Relaxed crystal structures

K2Cu2SnTe4 (Fmm2), relaxed in r2SCAN+rVV10:
{"group": "Fmm2", "cell": {"a": 11.843, "b": 12.158, "c": 7.225}, "sites": [["K", "8b", 0.25, 0.25, 0], ["Cu", "8d", 0.1111, 0, 0.0969], ["Sn", "4a", 0, 0, 0.518], ["Te", "8c", 0, 0.1688, 0.2519], ["Te", "8d", 0.1833, 0, 0.7586]]}

LiCuMgTe2 (P3m1), relaxed in r2SCAN+rVV10:
{"group": "P3m1", "cell": {"a": 4.277, "c": 7.032}, "sites": [["Mg", "1a", 0, 0, 0], ["Te", "1b", "1/3", "2/3", 0.2317], ["Cu", "1b", "1/3", "2/3", 0.6053], ["Te", "1c", "2/3", "1/3", 0.7575], ["Li", "1c", "2/3", "1/3", 0.382]]}

YCuTe2 (P63mc), relaxed in r2SCAN+rVV10:
{"group": "P6_3mc", "cell": {"a": 4.321, "c": 13.752}, "sites": [["Y", "2b", "1/3", "2/3", 0], ["Te", "2a", 0, 0, 0.1241], ["Cu", "2a", 0, 0, 0.3133], ["Te", "2b", "1/3", "2/3", 0.3625]]}

BiCuTe2 (P3m1), relaxed in r2SCAN:
{"group": "P3m1", "cell": {"a": 4.389, "c": 7.106}, "sites": [["Bi", "1a", 0, 0, 0], ["Te", "1b", "1/3", "2/3", 0.2414], ["Cu", "1b", "1/3", "2/3", 0.6076], ["Te", "1c", "2/3", "1/3", 0.7029]]}

Cu3ZnScTe4 (P-43m), relaxed in r2SCAN+rVV10:
{"group": "P-43m", "cell": {"a": 6.087}, "sites": [["Sc", "1a", 0, 0, 0], ["Cu", "3d", 0.5, 0, 0], ["Zn", "1b", 0.5, 0.5, 0.5], ["Te", "4e", 0.255, 0.255, 0.255]]}
